Relaxed structures from a DFT study of the aqueous equilibrium [Ni(OH)(H2O)5]²⁺ ⇌ [Ni(OH)2(H2O)4]⁺ + H⁺

They can include metastable forms and fragments. Learned potentials proposed many of the starting structures.

A dissolved species (11 H, 1 Ni and 6 O atoms, charge +2, doublet), relaxed in B3LYP-D4 in a continuum of water:
18
pbc="F F F"
Ni 0.077 0.017 0.003
O 1.148 1.366 -0.551
O 1.118 -0.098 1.746
O -1.014 -1.472 0.654
O 1.304 -1.331 -0.872
O -1.172 1.348 0.876
O -1.033 0.041 -1.678
H 0.98 1.519 -1.499
H -0.973 2.25 0.569
H 2.079 -0.094 1.593
H -1.363 0.923 -1.925
H 2.197 -0.971 -1.012
H -1.914 -1.471 0.28
H 0.944 0.673 2.314
H -0.56 -0.296 -2.459
H 1.419 -2.136 -0.336
H -2.112 1.199 0.674
H -1.124 -1.468 1.622

A dissolved species (11 H, 1 Ni and 6 O atoms, charge +2, doublet), relaxed in B3LYP-D4 in a continuum of water:
18
pbc="F F F"
Ni 0.062 0.129 -0.008
O 1.765 0.145 -0.618
O -0.581 0.868 -1.779
O 0.689 -0.529 1.797
O -1.79 0.2 0.624
O 0.275 2.032 0.67
O -0.274 -1.762 -0.625
H 1.958 -0.73 -1.003
H 0.06 0.699 -2.492
H -1.422 0.478 -2.075
H 0.136 -1.239 2.169
H 1.59 -0.894 1.745
H -2.141 -0.674 0.873
H -1.899 0.77 1.406
H 0.366 2.664 -0.064
H 1.081 2.138 1.206
H -0.208 -1.877 -1.59
H 0.332 -2.417 -0.236

A dissolved species (11 H, 1 Ni and 6 O atoms, charge +2, doublet), relaxed in B3LYP-D4 in a continuum of water:
18
pbc="F F F"
Ni 0.032 0.006 -0.14
O -0.355 0.685 -2.019
O -0.15 -1.89 -0.819
O -1.901 0.018 0.169
O 0.182 1.924 0.466
O 0.283 -0.654 1.752
O 1.802 -0.034 -0.511
H 0.159 1.485 -2.226
H -0.106 0.034 -2.699
H 0.696 -2.369 -0.783
H -0.783 -2.424 -0.307
H -2.135 0.127 1.109
H -2.357 0.734 -0.309
H 1.112 2.166 0.622
H -0.286 2.113 1.299
H 0.845 -0.076 2.299
H 0.684 -1.54 1.802
H 2.278 -0.305 0.296

A dissolved species (11 H, 1 Ni and 6 O atoms, charge +2, doublet), relaxed in B3LYP-D4 in a continuum of water:
18
pbc="F F F"
Ni 0.148 -0.112 0.057
O -1.148 -0.182 -1.41
O -0.777 -1.707 0.871
O 1.115 1.423 -0.815
O -1.092 1.159 1.025
O 1.362 -0.124 1.403
O 1.361 -1.402 -0.969
H -0.74 -0.206 -2.295
H -1.747 0.586 -1.41
H -1.748 -1.64 0.853
H -0.534 -1.824 1.806
H 0.53 2.139 -1.12
H 1.74 1.835 -0.191
H -0.687 2.015 1.251
H -1.447 0.803 1.86
H 1.039 0.451 2.121
H 1.728 -1.006 -1.779
H 0.897 -2.207 -1.257

A dissolved species (11 H, 1 Ni and 6 O atoms, charge +2, doublet), relaxed in B3LYP-D4 in a continuum of water:
18
pbc="F F F"
Ni -0.072 0.006 0.029
O 1.236 0.829 1.33
O 1.153 -1.482 -0.307
O -1.262 1.326 0.371
O -0.853 -1.094 1.552
O -1.36 -0.815 -1.291
O 0.79 1.004 -1.499
H 0.971 1.742 1.542
H 2.145 0.889 0.984
H 1.967 -1.204 -0.765
H 1.442 -1.932 0.508
H -1.26 1.943 -0.384
H -1.821 -1.164 1.481
H -0.688 -0.679 2.418
H -2.277 -0.541 -1.116
H -1.361 -1.789 -1.263
H 0.232 1.033 -2.297
H 1.016 1.929 -1.295

A dissolved species (11 H, 1 Ni and 6 O atoms, charge +2, doublet), relaxed in B3LYP-D4 in a continuum of water:
18
pbc="F F F"
Ni -0.008 0.061 0.053
O 1.65 -1.111 0.141
O -0.083 -0.341 -1.86
O -1.205 -1.511 0.478
O 0.15 0.435 1.816
O -1.667 1.181 -0.164
O 1.09 1.703 -0.393
H 2.457 -0.584 0.276
H 1.618 -1.729 0.893
H 0.317 -1.2 -2.088
H -0.993 -0.364 -2.208
H -0.994 -2.313 -0.033
H -1.119 -1.763 1.415
H -0.602 0.998 2.073
H -1.538 2.124 0.042
H -2.418 0.886 0.382
H 1.667 1.573 -1.166
H 1.676 1.955 0.342

A dissolved species (11 H, 1 Ni and 6 O atoms, charge +2, doublet), relaxed in B3LYP-D4 in a continuum of water:
18
pbc="F F F"
Ni -0.017 -0.056 -0.127
O 1.036 -1.44 0.894
O 1.681 1.029 -0.306
O -1.069 1.342 -1.134
O 0.365 -0.893 -1.685
O -1.718 -1.154 0.068
O -0.485 0.866 1.53
H 1.207 -0.512 -1.998
H 2.313 0.853 0.414
H -2.382 -0.905 -0.599
H -0.94 2.245 -0.792
H 1.222 -2.211 0.329
H 0.264 0.965 2.146
H -1.557 -2.104 -0.068
H -1.183 0.401 2.028
H -0.82 1.373 -2.074
H 1.524 1.99 -0.297
H 0.561 -1.787 1.671

A dissolved species (11 H, 1 Ni and 6 O atoms, charge +2, doublet), relaxed in B3LYP-D4 in a continuum of water:
18
pbc="F F F"
Ni -0.049 0.133 -0.028
O -1.188 1.529 -0.176
O 0.596 0.461 -1.914
O -0.593 -0.13 1.897
O -1.502 -1.141 -0.657
O 1.157 -1.4 0.064
O 1.4 1.39 0.614
H 1.8 -1.343 0.794
H -0.679 2.321 0.08
H -1.698 -1.03 -1.604
H -1.417 0.352 2.089
H 2.193 1.365 0.05
H 0.777 -0.361 -2.404
H -0.065 0.947 -2.438
H -2.346 -0.982 -0.198
H 0.681 -2.241 0.189
H 1.702 1.191 1.518
H -0.77 -1.061 2.124

A dissolved species (11 H, 1 Ni and 6 O atoms, charge +2, quartet), relaxed in B3LYP-D4 in a continuum of water:
18
pbc="F F F"
Ni -0.063 -0.294 -0.02
O -1.983 0.447 -0.305
O 0.586 1.601 0.493
O 0.358 0.142 -2.003
O -0.629 -2.066 -0.452
O -0.441 -0.581 1.996
O 1.863 -1.02 0.278
H -2.063 1.014 -1.091
H -2.317 0.981 0.435
H 1.537 1.753 0.366
H 0.137 2.327 0.028
H 0.656 -0.618 -2.531
H 1.05 0.818 -2.106
H -1.574 -2.11 -0.723
H -0.593 0.254 2.47
H -1.216 -1.135 2.189
H 2.148 -0.962 1.206
H 2.546 -0.552 -0.231

A dissolved species (11 H, 1 Ni and 6 O atoms, charge +2, quartet), relaxed in B3LYP-D4 in a continuum of water:
18
pbc="F F F"
Ni 0.196 -0.105 -0.198
O -1.571 -0.363 -1.246
O -0.912 0.428 1.465
O 0.214 1.882 -0.812
O 1.264 -0.626 -1.693
O 0.177 -2.09 0.422
O 1.873 0.202 0.979
H 0.729 -2.246 1.207
H -2.33 -0.567 -0.674
H -1.581 1.116 1.311
H 1.399 0.099 -2.343
H 2.648 0.548 0.505
H -0.645 2.186 -1.149
H -0.702 -2.434 0.652
H -1.381 -0.306 1.897
H -1.548 -1.072 -1.911
H 0.461 2.518 -0.119
H 1.71 0.829 1.705

A dissolved species (11 H, 1 Ni and 6 O atoms, charge +2, quartet), relaxed in B3LYP-D4 in a continuum of water:
18
pbc="F F F"
Ni 0.245 -0.12 0.158
O -1.2 -0.062 -1.32
O -0.77 -1.769 0.903
O 1.187 1.477 -0.765
O -0.895 1.17 1.32
O 1.582 -0.234 1.516
O 1.367 -1.423 -1.012
H -0.878 -0.294 -2.207
H -1.652 0.793 -1.418
H -1.73 -1.718 0.759
H -0.657 -1.919 1.857
H 0.569 2.063 -1.235
H 1.685 2.053 -0.161
H -1.083 2.026 0.898
H -1.763 0.808 1.568
H 1.426 0.392 2.258
H 1.69 -1.024 -1.836
H 0.876 -2.217 -1.283

A dissolved species (11 H, 1 Ni and 6 O atoms, charge +2, quartet), relaxed in B3LYP-D4 in a continuum of water:
18
pbc="F F F"
Ni 0.226 0.203 -0.09
O -0.087 -0.029 -2.124
O -0.467 2.157 -0.259
O -1.72 -0.45 0.153
O 0.333 0.468 1.964
O 0.907 -1.752 0.068
O 2.005 0.851 -0.334
H 0.503 -2.361 -0.573
H 2.672 0.13 -0.389
H -2.314 0.182 0.591
H -0.893 2.49 0.549
H 0.699 -0.281 -2.636
H -0.154 -0.209 2.464
H -0.759 -0.703 -2.326
H -1.121 2.281 -0.967
H -1.815 -1.285 0.641
H 1.235 0.461 2.326
H 0.75 -2.153 0.94

A dissolved species with 12 outer waters (35 H, 1 Ni and 18 O atoms, charge +2, quartet), relaxed in B3LYP-D4 in a continuum of water:
54
pbc="F F F"
Ni 1.093 -0.286 -0.238
O -0.686 -0.593 -1.333
O -0.043 0.489 1.354
O 1.268 1.624 -1.027
O 2.187 -0.99 -1.665
O 0.89 -2.211 0.583
O 2.866 0.019 0.853
H 1.744 -2.483 1.013
H -1.447 -0.982 -0.82
H -0.733 1.154 1.085
H 1.64 -1.547 -2.31
H 3.523 0.571 0.347
H 0.422 1.96 -1.396
H 0.196 -2.218 1.288
H -0.528 -0.232 1.822
H -0.51 -1.213 -2.076
H 1.616 2.311 -0.405
H 2.677 0.547 1.664
O -1.211 -1.807 2.209
H -1.556 -2.175 3.036
H -1.934 -1.848 1.533
O -2.788 -1.545 0.063
H -3.326 -2.236 -0.352
H -3.397 -0.767 0.225
O 0.272 -4.275 -1.181
H 0.454 -3.584 -0.501
H -0.618 -4.601 -0.979
O -5.792 1.374 -1.584
H -5.434 1.071 -2.434
H -5.875 2.335 -1.687
O 4.479 1.776 -0.4
H 5.356 1.886 -0.001
H 3.939 2.518 -0.048
O -4.221 0.636 0.595
H -4.759 0.922 -0.179
H -3.483 1.284 0.652
O 3.388 -2.6 1.508
H 3.441 -1.626 1.374
H 3.514 -2.736 2.46
O -1.278 1.991 -1.978
H -1.63 2.255 -2.841
H -1.246 1.006 -1.963
O 1.913 1.708 2.791
H 1.054 1.322 2.498
H 1.915 1.7 3.76
O -1.95 2.246 0.624
H -1.91 3.135 1.006
H -1.787 2.351 -0.345
O 2.474 3.357 0.688
H 2.262 4.3 0.755
H 2.289 2.961 1.572
O 0.443 -2.389 -3.075
H 0.336 -3.216 -2.534
H 0.489 -2.65 -4.008

A dissolved species with 12 outer waters (35 H, 1 Ni and 18 O atoms, charge +2, quartet), relaxed in B3LYP-D4 in a continuum of water:
54
pbc="F F F"
Ni 0.754 0.007 -1.208
O -1.071 0.383 -2.123
O -0.164 0.385 0.65
O 1.258 2.047 -1.321
O 1.614 -0.381 -2.88
O 0.267 -2.025 -1.156
O 2.494 -0.409 -0.121
H 1.112 -2.538 -1.188
H -1.296 1.337 -2.024
H -0.885 1.065 0.656
H 2.054 0.432 -3.295
H 2.893 0.435 0.194
H 0.444 2.608 -1.305
H -0.186 -2.278 -0.324
H -0.586 -0.443 0.989
H -1.79 -0.123 -1.662
H 1.842 2.304 -0.567
H 2.229 -0.91 0.697
O -2.243 -3.348 3.323
H -1.834 -4.217 3.459
H -2.08 -2.87 4.152
O -0.732 3.511 3.011
H -1.152 3.462 3.883
H 0.005 2.854 3.038
O -1.234 3.057 -1.5
H -1.591 3.858 -1.91
H -1.649 2.973 -0.605
O -2.938 -1.151 -0.851
H -3.792 -0.728 -0.673
H -3.135 -1.908 -1.46
O 2.669 1.911 -3.676
H 2.257 2.326 -4.45
H 2.194 2.274 -2.895
O -1.267 -2.023 1.136
H -1.624 -2.502 1.922
H -2.028 -1.807 0.546
O -2.036 2.344 0.951
H -1.669 2.812 1.748
H -2.943 2.086 1.173
O 1.24 1.613 2.688
H 0.769 1.055 2.022
H 1.493 1.011 3.404
O 1.652 -1.862 2.004
H 0.726 -2.069 1.785
H 2.097 -2.723 2.037
O 3.024 2.154 0.72
H 3.799 2.712 0.882
H 2.526 2.088 1.572
O 2.817 -2.991 -1.332
H 3.132 -3.656 -0.701
H 3.101 -2.135 -0.958
O -3.283 -3.286 -2.5
H -4.182 -3.65 -2.536
H -3.072 -3.07 -3.422

A dissolved species with 12 outer waters (35 H, 1 Ni and 18 O atoms, charge +2, quartet), relaxed in B3LYP-D4 in a continuum of water:
54
pbc="F F F"
Ni 0.898 0.289 -0.541
O -0.861 -0.027 -1.637
O -0.249 0.527 1.203
O 0.754 2.354 -0.828
O 1.975 0.225 -2.138
O 1.166 -1.734 -0.19
O 2.649 0.571 0.579
H 1.407 -1.91 0.756
H -1.662 -0.231 -1.092
H -1.05 1.095 1.076
H 1.986 -0.665 -2.643
H 3.189 1.327 0.231
H -0.136 2.643 -1.127
H 0.433 -2.361 -0.4
H -0.56 -0.283 1.686
H -0.803 -0.781 -2.278
H 1.011 2.922 -0.062
H 2.433 0.836 1.499
O 1.652 -2.202 2.44
H 0.713 -2.021 2.68
H 2.154 -1.464 2.82
O -2.502 1.983 0.75
H -2.875 2.646 1.351
H -2.373 2.423 -0.122
O 1.786 3.806 1.249
H 1.48 4.674 1.554
H 1.701 3.189 2.014
O -0.747 -2.291 -3.134
H -0.876 -2.885 -2.353
H -1.424 -2.528 -3.785
O -3.204 -0.444 -0.259
H -3.96 -0.37 -0.863
H -3.163 0.414 0.225
O -0.806 -3.562 -0.764
H -1.555 -3.398 -0.137
H -0.544 -4.487 -0.642
O -1.013 -1.599 2.698
H -1.446 -1.345 3.526
H -1.68 -2.12 2.184
O 1.553 1.653 2.9
H 1.5 1.46 3.848
H 0.751 1.259 2.481
O -2.73 -2.786 0.979
H -3.519 -3.296 1.217
H -3.049 -1.949 0.553
O -1.788 2.607 -1.815
H -1.624 1.69 -2.12
H -2.098 3.111 -2.582
O 3.938 2.835 -0.199
H 3.3 3.37 0.326
H 4.799 2.977 0.223
O 1.924 -2.022 -3.464
H 0.952 -2.207 -3.484
H 2.193 -1.917 -4.39
